Relaxed surfaces of YRh4B4 (P42/nmc)

Miller indices refer to the conventional cell with roughly a = 5.3 Å, c = 7.4 Å. A slab's termination, or an adsorbate's site, needn't be the most stable one. Unless it was free, the lattice is the bulk crystal's, which may come from another functional.

A (001) slab with C added as an adsorbate (16 B, 1 C, 16 Rh and 4 Y atoms), relaxed in RPBE with the first 19 atoms held:
37
Lattice="7.5787 0 0 0 7.5787 0 0 0 22.7929" pbc="T T F"
Y 0 0 6.684
B 5.135 1.193 7.513
B 6.386 2.444 7.513
B 1.193 5.135 7.513
B 2.444 6.386 7.513
Rh 2.835 0.909 7.631
Rh 0.909 2.835 7.631
Rh 6.669 4.743 7.631
Rh 4.743 6.669 7.631
B 2.584 2.584 8.936
Rh 4.732 2.847 8.926
Rh 2.847 4.732 8.926
B 4.995 4.995 8.936
Rh 6.633 0.946 9.242
B 1.255 1.255 9.197
B 6.324 6.324 9.197
Rh 0.946 6.633 9.242
Y 3.789 0 10.146
Y 0 3.789 10.146
Rh 4.772 4.775 11.035
B 5.061 2.562 11.094
Rh 2.881 2.88 11.071
B 2.559 5.062 11.092
Rh 0.949 0.948 11.296
B 6.352 1.206 11.328
B 1.201 6.352 11.33
Rh 6.637 6.641 11.412
Rh 4.607 1.097 12.678
Rh 1.102 4.601 12.68
B 2.55 1.368 12.814
B 1.373 2.545 12.815
Rh 6.855 2.589 12.814
Rh 2.594 6.85 12.808
C 5.561 5.552 12.931
B 6.602 4.549 13.041
B 4.557 6.593 13.03
Y 3.851 3.845 13.631

A (001) slab with C added as an adsorbate (16 B, 1 C, 16 Rh and 4 Y atoms), relaxed in RPBE with the first 19 atoms held:
37
Lattice="7.5787 0 0 0 7.5787 0 0 0 22.7929" pbc="T T F"
Y 0 0 6.684
B 5.135 1.193 7.513
B 6.386 2.444 7.513
B 1.193 5.135 7.513
B 2.444 6.386 7.513
Rh 2.835 0.909 7.631
Rh 0.909 2.835 7.631
Rh 6.669 4.743 7.631
Rh 4.743 6.669 7.631
B 2.584 2.584 8.936
Rh 4.732 2.847 8.926
Rh 2.847 4.732 8.926
B 4.995 4.995 8.936
Rh 6.633 0.946 9.242
B 1.255 1.255 9.197
B 6.324 6.324 9.197
Rh 0.946 6.633 9.242
Y 3.789 0 10.146
Y 0 3.789 10.146
Rh 2.828 2.846 11.046
B 5.046 2.557 11.063
Rh 4.716 4.738 11.142
B 2.539 5.012 11.114
B 6.41 1.241 11.341
Rh 6.654 6.643 11.331
Rh 0.956 0.895 11.352
B 1.24 6.35 11.37
Rh 4.605 1.097 12.615
Rh 6.612 2.861 12.661
Rh 0.9 4.701 12.667
Rh 2.889 6.619 12.689
B 5.079 6.588 12.727
B 2.491 1.342 12.761
B 1.238 2.575 12.761
B 6.197 5.032 12.83
C 4.795 5.353 13.559
Y 3.394 3.579 13.864

A (001) slab (16 B, 16 Rh and 4 Y atoms), relaxed in RPBE with the first 19 atoms held:
36
Lattice="7.5787 0 0 0 7.5787 0 0 0 22.7929" pbc="T T F"
Y 0 0 6.684
B 5.135 1.193 7.513
B 6.386 2.444 7.513
B 1.193 5.135 7.513
B 2.444 6.386 7.513
Rh 2.835 0.909 7.631
Rh 0.909 2.835 7.631
Rh 6.669 4.743 7.631
Rh 4.743 6.669 7.631
B 2.584 2.584 8.936
Rh 4.732 2.847 8.926
Rh 2.847 4.732 8.926
B 4.995 4.995 8.936
Rh 6.633 0.946 9.242
B 1.255 1.255 9.197
B 6.324 6.324 9.197
Rh 0.946 6.633 9.242
Y 3.789 0 10.146
Y 0 3.789 10.146
B 5.044 2.534 11.094
Rh 2.843 2.843 11.051
Rh 4.736 4.736 11.05
B 2.534 5.044 11.094
Rh 0.943 0.943 11.369
B 6.372 1.207 11.357
B 1.207 6.372 11.357
Rh 6.636 6.636 11.369
Rh 4.698 0.955 12.665
Rh 6.624 2.881 12.665
Rh 0.955 4.698 12.665
Rh 2.881 6.624 12.665
B 2.597 1.342 12.778
B 1.343 2.597 12.778
B 6.236 4.981 12.778
B 4.981 6.236 12.778
Y 3.789 3.789 13.611
